Relaxed structures from a DFT study of an ordered monolayer of the thiol C7H8S (R-SH → RS* + ½ H2, R = benzyl) on bare Au(111)

They can include metastable forms, forms that only their symmetry keeps from distorting, and reference structures, such as a clean host or a free molecule. Many lattices were held, and may come from another functional. Learned potentials proposed many of the starting structures, and made any amorphous part.

A free molecule (7 C, 8 H and 1 S atoms), relaxed in rev-vdW-DF2:
16
pbc="F F F"
S -0.378 1.162 -2.914
C -0.149 -0.429 -2.017
C -0.078 -0.261 -0.527
C -1.242 -0.086 0.234
C -1.167 0.091 1.614
C 0.075 0.101 2.254
C 1.24 -0.071 1.506
C 1.162 -0.254 0.124
H 0.688 1.787 -2.366
H -1.027 -1.023 -2.311
H 0.747 -0.934 -2.403
H -2.214 -0.08 -0.267
H -2.081 0.221 2.198
H 0.134 0.242 3.334
H 2.214 -0.069 2
H 2.077 -0.396 -0.46

A free molecule (7 C, 8 H and 1 S atoms), relaxed in rev-vdW-DF2:
16
pbc="F F F"
S 0.001 -1.291 -2.697
C -0.004 0.382 -1.92
C -0.001 0.208 -0.428
C 1.206 0.108 0.275
C 1.209 -0.069 1.658
C 0.002 -0.158 2.355
C -1.206 -0.065 1.662
C -1.207 0.114 0.278
H 0.006 -0.869 -3.982
H -0.901 0.923 -2.25
H 0.889 0.929 -2.252
H 2.151 0.173 -0.271
H 2.157 -0.14 2.195
H 0.005 -0.294 3.438
H -2.153 -0.131 2.202
H -2.154 0.181 -0.263

A slab (24 Au, 14 C, 14 H and 2 S atoms), relaxed in rev-vdW-DF2 with the first 12 atoms held:
54
Lattice="-4.3491 7.5328 0 -4.3491 -2.5109 0 0 0 36" pbc="T T F"
Au -4.349 -0.837 1
Au -1.45 -0.837 1
Au -5.799 1.674 1
Au -2.899 1.674 1
Au -7.248 4.185 1
Au -4.349 4.185 1
Au -2.899 -1.674 3.367
Au -4.349 0.837 3.367
Au -1.45 0.837 3.367
Au -5.799 3.348 3.367
Au -2.899 3.348 3.367
Au -4.349 5.859 3.367
Au -0.012 0.013 5.742
Au -4.352 2.529 5.709
Au -1.45 2.464 5.736
Au -2.928 5.018 5.703
Au -5.771 5.058 5.844
Au -2.93 -0.007 5.858
Au -5.84 1.651 7.978
Au -2.967 1.651 8.148
Au -7.288 4.104 8.067
Au -4.343 -0.855 8.248
Au -4.458 4.174 8.31
Au -5.83 6.608 8.306
S -3.384 2.986 10.208
S -0.848 0.457 10.271
H -5.568 2.068 10.835
H -7.204 5.115 10.845
H -4.245 0.891 11.038
H -3.809 6.105 10.983
C -4.543 1.939 11.211
C -8.146 4.672 11.208
H -3.214 -0.58 12.567
C -4.438 2.338 12.653
C -8.38 4.951 12.661
H -2.304 1.977 12.807
H -6.546 2.776 12.823
H -4.89 5.517 13.078
C -3.691 -1.332 13.204
C -3.21 2.297 13.334
C -5.584 2.759 13.342
C -4.621 6.496 13.489
C -3.933 -1.054 14.548
C -3.137 2.673 14.675
C -5.513 3.125 14.688
C -4.854 6.771 14.837
H -3.661 -0.076 14.953
H -2.172 2.65 15.187
H -6.423 3.443 15.205
C -4.515 -2.026 15.368
C -4.287 3.087 15.355
H -5.312 6.007 15.47
H -4.705 -1.81 16.422
H -4.223 3.384 16.405

A slab (24 Au, 14 C, 14 H and 2 S atoms), relaxed in rev-vdW-DF2 with the first 12 atoms held:
54
Lattice="5.7987 5.0219 0 -2.8994 5.0219 0 0 0 36" pbc="T T F"
Au 0 1.674 1
Au -1.45 4.185 1
Au 1.45 4.185 1
Au 4.349 4.185 1
Au 0 6.696 1
Au 2.899 6.696 1
Au 0 3.348 3.367
Au 2.899 3.348 3.367
Au -1.45 5.859 3.367
Au 1.45 5.859 3.367
Au 4.349 5.859 3.367
Au 2.899 8.37 3.367
Au 1.369 2.512 5.74
Au -0.038 4.999 5.747
Au 2.865 5.031 5.726
Au 1.401 7.582 5.699
Au 4.31 7.555 5.735
Au 5.73 5.045 5.946
Au -0.077 6.692 8.002
Au 2.802 6.748 8.01
Au 1.408 4.221 8.138
Au -0.113 1.707 8.322
Au 4.288 4.191 8.333
Au -1.568 4.267 8.257
S -0.675 3.22 10.275
S 2.774 4.145 10.298
H 0.581 6.843 10.685
H 1.701 2.031 10.789
H 3.35 6.673 10.89
H 2.835 8.389 11.049
C 2.674 2.455 11.086
C 3.649 7.671 11.247
C 2.792 2.597 12.576
H 1.591 6.294 12.707
C 4.038 7.65 12.693
H 1.089 3.919 12.78
H 4.307 5.505 12.759
H -1.947 4.772 12.941
C 1.9 3.403 13.302
C 4.349 6.44 13.329
C 0.907 6.94 13.262
C -1.721 3.82 13.433
C 1.05 7.08 14.644
C 2.046 3.546 14.68
C 4.653 6.416 14.692
C -1.411 3.797 14.792
H 1.35 4.181 15.231
H 4.865 5.46 15.177
H 1.865 6.564 15.155
C -1.131 2.582 15.426
C 3.075 2.881 15.355
H -1.383 4.734 15.354
H 3.194 3.008 16.434
H -0.893 2.561 16.492

A slab (24 Au, 14 C, 14 H and 2 S atoms), relaxed in rev-vdW-DF2 with the first 12 atoms held:
54
Lattice="-4.3491 7.5328 0 -4.3491 -2.5109 0 0 0 36" pbc="T T F"
Au -4.349 -0.837 1
Au -1.45 -0.837 1
Au -5.799 1.674 1
Au -2.899 1.674 1
Au -7.248 4.185 1
Au -4.349 4.185 1
Au -2.899 -1.674 3.367
Au -4.349 0.837 3.367
Au -1.45 0.837 3.367
Au -5.799 3.348 3.367
Au -2.899 3.348 3.367
Au -4.349 5.859 3.367
Au -2.928 0.017 5.741
Au -5.796 5.009 5.729
Au -4.295 -2.472 5.798
Au -4.343 2.524 5.753
Au -1.478 2.466 5.776
Au -2.93 5.041 5.777
Au -1.433 -0.805 8.005
Au -5.823 1.665 8.045
Au -4.275 4.241 8.196
Au -4.398 -0.869 8.253
Au -2.945 1.698 8.257
Au -7.23 4.257 8.274
S -5.628 4.178 10.247
S -3.658 0.306 10.282
H -1.697 2.748 10.764
H -4.295 6.149 10.758
H -6.053 6.443 11.026
H -5.335 1.858 11.097
C -5.2 0.772 11.222
C -5.222 5.739 11.186
H -1.429 0.9 12.399
H -2.923 5.062 12.48
C -5.059 5.378 12.629
C -5.015 0.395 12.658
C -1.013 1.623 13.109
C -3.796 5.04 13.141
H -7.157 5.628 13.093
H -4.224 2.327 13.231
C -6.17 5.362 13.484
C -4.498 1.324 13.572
C -0.857 1.277 14.451
C -3.647 4.698 14.486
H -1.138 0.275 14.787
C -6.022 5.019 14.828
C -4.34 0.978 14.914
H -2.656 4.441 14.869
C -4.76 4.686 15.331
C -4.695 -0.299 15.357
H -6.898 5.009 15.481
H -3.936 1.713 15.615
H -4.575 -0.563 16.41
H -4.645 4.416 16.384

A slab (28 Au, 14 C, 14 H and 2 S atoms), relaxed in rev-vdW-DF2 with the first 14 atoms held:
58
Lattice="-2.8994 10.0437 0 -4.3491 -2.5109 0 0 0 36" pbc="T T F"
Au -4.349 -0.837 1
Au -1.45 -0.837 1
Au -2.899 1.674 1
Au -4.349 4.185 1
Au -1.45 4.185 1
Au -5.799 6.696 1
Au -2.899 6.696 1
Au -2.899 -1.674 3.367
Au -4.349 0.837 3.367
Au -1.45 0.837 3.367
Au -5.799 3.348 3.367
Au -2.899 3.348 3.367
Au -4.349 5.859 3.367
Au -2.899 8.37 3.367
Au -4.358 2.486 5.722
Au -5.824 5.076 5.74
Au -2.875 5.051 5.71
Au -4.327 -2.484 5.766
Au -2.819 0.004 5.776
Au -1.457 2.563 5.765
Au -4.339 7.554 5.884
Au -4.334 4.183 7.958
Au -4.339 -0.708 8.069
Au -2.9 1.762 8.195
Au -2.878 6.689 8.16
Au -5.728 6.798 8.25
Au -1.502 -0.659 8.326
Au -1.409 4.166 8.373
S -2.833 9.082 10.215
S -2.325 5.48 10.283
H -4.906 4.632 10.476
H -4.034 -1.052 10.593
H -4.392 3.015 11.035
C -5.204 3.76 11.076
C -4.128 -1.936 11.244
H -1.47 2.678 11.468
H -6.073 7.985 11.782
C -0.939 0.707 12.183
C -1.709 1.877 12.177
H -4.664 6.155 12.203
C -5.493 4.182 12.489
C -5.131 5.468 12.916
C -1.257 -0.314 13.094
C -2.764 2.032 13.08
H -3.346 2.955 13.091
H -1.981 4.795 13.097
H -3.556 8.814 13.107
C -1.705 5.803 13.416
C -2.324 -0.164 13.98
C -3.081 1.011 13.977
C -5.324 5.853 14.243
H -5.022 6.852 14.565
H -2.57 -0.964 14.682
H -3.917 1.131 14.67
C -1.905 6.191 14.74
C -5.89 4.963 15.158
H -2.351 5.487 15.448
H -6.046 5.267 16.196

A slab (28 Au, 14 C, 14 H and 2 S atoms), relaxed in rev-vdW-DF2 with the first 14 atoms held:
58
Lattice="-7.2484 2.5109 0 -5.7987 -5.0219 0 0 0 36" pbc="T T F"
Au -8.698 -3.348 1
Au -5.799 -3.348 1
Au -10.148 -0.837 1
Au -7.248 -0.837 1
Au -4.349 -0.837 1
Au -1.45 -0.837 1
Au -5.799 1.674 1
Au -7.248 -4.185 3.367
Au -11.598 -1.674 3.367
Au -8.698 -1.674 3.367
Au -5.799 -1.674 3.367
Au -2.899 -1.674 3.367
Au -7.248 0.837 3.367
Au -4.349 0.837 3.367
Au -10.145 -2.552 5.713
Au -4.371 -2.527 5.681
Au -5.819 -0.039 5.737
Au -7.288 -2.518 5.842
Au -8.683 -0.024 5.758
Au -2.859 -0.03 5.818
Au -7.249 2.461 5.77
Au -10.221 -0.837 8.019
Au -4.439 -0.953 8.109
Au -5.827 1.6 8.084
Au -8.719 -3.395 8.244
Au -5.818 -3.424 8.153
Au -7.305 -0.961 8.312
Au -1.56 -0.851 8.293
S -10.283 -3.14 10.175
S -7.765 0.53 10.255
H -7.147 -4.009 10.678
H -3.547 -0.324 10.739
H -10.022 -0.137 10.91
C -3.932 0.518 11.336
H -8.778 -1.278 11.433
C -9.024 -0.206 11.373
C -7.405 -3.614 11.665
H -5.501 -2.65 11.913
H -4.818 0.197 11.906
C -8.685 -3.852 12.191
C -6.475 -2.853 12.367
H -7.086 1.346 12.659
C -9.024 0.397 12.759
H -3.723 -2.948 13.18
C -7.952 1.123 13.289
C -8.996 -3.348 13.462
C -2.887 -2.364 13.577
C -6.799 -2.341 13.628
H -9.99 -3.526 13.884
C -8.054 -2.605 14.179
H -6.079 -1.726 14.175
C -7.987 1.583 14.607
C -2.923 -1.909 14.895
H -7.147 2.163 14.998
H -8.315 -2.201 15.161
C -1.846 -1.188 15.416
H -3.796 -2.119 15.518
H -1.875 -0.82 16.444

A slab (28 Au, 14 C, 14 H and 2 S atoms), relaxed in rev-vdW-DF2 with the first 14 atoms held:
58
Lattice="-2.8994 10.0437 0 -4.3491 -2.5109 0 0 0 36" pbc="T T F"
Au -4.349 -0.837 1
Au -1.45 -0.837 1
Au -2.899 1.674 1
Au -4.349 4.185 1
Au -1.45 4.185 1
Au -5.799 6.696 1
Au -2.899 6.696 1
Au -2.899 -1.674 3.367
Au -4.349 0.837 3.367
Au -1.45 0.837 3.367
Au -5.799 3.348 3.367
Au -2.899 3.348 3.367
Au -4.349 5.859 3.367
Au -2.899 8.37 3.367
Au -2.906 0.004 5.708
Au -4.376 2.535 5.7
Au -1.437 2.541 5.741
Au -4.304 -2.456 5.843
Au -2.884 5.048 5.806
Au -5.843 5.068 5.806
Au -4.342 7.529 5.758
Au -2.953 1.69 7.985
Au -1.497 -0.738 8.085
Au -4.41 4.127 8.088
Au -2.886 6.803 8.245
Au -4.37 -0.791 8.343
Au -1.579 4.254 8.261
Au -5.873 6.808 8.291
S -4.34 6.438 10.209
S -0.99 2.938 10.278
H -3.374 1.852 10.568
H -4.455 8.838 10.603
C -3.976 1.229 11.243
C -4.199 7.975 11.246
H -4.023 -1.902 11.321
H -4.148 3.923 11.372
H -3.138 8.05 11.528
H -3.351 0.401 11.615
C -3.583 -2.04 12.315
C -4.571 3.438 12.257
C -4.557 2.042 12.356
C -5.09 7.881 12.445
H -5.088 5.3 13.207
H -1.14 0.525 13.326
C -5.096 4.212 13.291
C -4.406 -2.087 13.44
C -5.095 1.432 13.5
H -5.099 0.344 13.58
C -4.546 7.677 13.72
H -3.466 7.557 13.824
C -5.615 3.6 14.434
C -5.622 2.206 14.533
C -6.751 7.775 14.711
C -5.37 7.63 14.847
H -6.013 4.211 15.249
H -1.69 4.229 15.418
H -0.151 0.205 15.59
H -4.928 7.476 15.835

A slab (16 Au, 7 C, 7 H and 1 S atoms), relaxed in rev-vdW-DF2 with the first 8 atoms held:
31
Lattice="-2.8994 5.0219 0 -4.3491 -2.5109 0 0 0 36" pbc="T T F"
Au -4.349 -0.837 1
Au -1.45 -0.837 1
Au -5.799 1.674 1
Au -2.899 1.674 1
Au -2.899 -1.674 3.367
Au -4.349 0.837 3.367
Au -1.45 0.837 3.367
Au -2.899 3.348 3.367
Au -4.322 2.471 5.704
Au -4.329 -2.48 5.75
Au -2.902 -0.012 5.776
Au -1.456 2.461 5.801
Au -4.239 4.091 8.047
Au -5.712 1.645 8.078
Au -4.242 -0.986 8.279
Au -2.735 1.668 8.259
S -3.769 0.519 10.172
H -1.739 -0.76 10.702
H -5.625 2.108 11.233
C -2.479 -0.209 11.304
H -1.983 0.653 11.778
C -6.136 2.549 12.093
C -3.186 -1.085 12.289
H -2.498 3.158 12.823
C -2.472 4.239 12.99
C -3.852 -0.531 13.393
H -3.832 0.553 13.548
C -3.131 4.798 14.088
C -4.547 -1.35 14.284
H -3.684 4.16 14.782
H -5.065 -0.905 15.138

A slab (16 Au, 7 C, 7 H and 1 S atoms), relaxed in rev-vdW-DF2 with the first 8 atoms held:
31
Lattice="5.7987 0 0 2.8994 5.0219 0 0 0 36" pbc="T T F"
Au 2.899 1.674 1
Au 5.799 1.674 1
Au 4.349 4.185 1
Au 7.248 4.185 1
Au 1.45 0.837 3.367
Au 4.349 0.837 3.367
Au 2.899 3.348 3.367
Au 5.799 3.348 3.367
Au 4.306 2.473 5.703
Au 5.761 5.005 5.749
Au 8.643 5.009 5.702
Au 7.24 2.507 5.849
Au 4.163 4.079 8.024
Au 5.629 1.59 8.095
Au 2.666 1.608 8.305
Au 7.082 4.048 8.272
S 3.715 0.453 10.214
H 4.461 4.369 10.646
C 5.355 4.572 11.258
H 5.84 3.619 11.517
H 6.009 1.009 11.73
C 2.149 0.387 12.459
C 0.943 1.099 12.539
H 6.922 4.973 13.449
C 3.079 0.501 13.505
C 6.469 1.906 13.646
H 5.521 2.446 13.704
C 2.81 1.315 14.605
C 1.605 2.021 14.678
H 3.544 1.397 15.411
H 7.193 2.66 15.539

A slab (16 Au atoms), relaxed in rev-vdW-DF2 with the first 8 atoms held:
16
Lattice="5.7987 0 0 2.8994 5.0219 0 0 0 36" pbc="T T F"
Au 2.899 1.674 1
Au 5.799 1.674 1
Au 4.349 4.185 1
Au 7.248 4.185 1
Au 1.45 0.837 3.367
Au 4.349 0.837 3.367
Au 2.899 3.348 3.367
Au 5.799 3.348 3.367
Au 2.897 0.002 5.746
Au 5.799 0.005 5.746
Au 4.347 2.516 5.747
Au 7.245 2.515 5.746
Au 2.892 1.678 8.186
Au 5.793 1.678 8.186
Au 4.344 4.187 8.186
Au 7.244 4.19 8.185

A slab (16 Au, 7 C, 7 H and 1 S atoms), relaxed in rev-vdW-DF2 with the first 8 atoms held:
31
Lattice="-2.8994 5.0219 0 -4.3491 -2.5109 0 0 0 36" pbc="T T F"
Au -4.349 -0.837 1
Au -1.45 -0.837 1
Au -5.799 1.674 1
Au -2.899 1.674 1
Au -2.899 -1.674 3.367
Au -4.349 0.837 3.367
Au -1.45 0.837 3.367
Au -2.899 3.348 3.367
Au -2.922 0.035 5.708
Au -7.205 2.505 5.742
Au -4.359 2.506 5.775
Au -1.5 2.517 5.805
Au -1.463 -0.725 8.036
Au -4.323 -0.788 8.079
Au -2.834 1.737 8.271
Au -5.86 1.753 8.279
S -4.345 2.019 10.207
H -4.232 -0.39 10.661
H -1.823 -0.497 11.08
C -4.336 0.508 11.291
H -5.324 0.486 11.779
C -1.965 0.074 12.002
C -3.214 0.651 12.271
H -2.845 4.762 12.683
C -0.91 0.204 12.906
C -3.379 1.393 13.451
H -4.346 1.861 13.663
C -1.085 0.937 14.083
C -2.32 1.538 14.348
H -4.605 -1.457 14.786
H -2.462 2.117 15.264
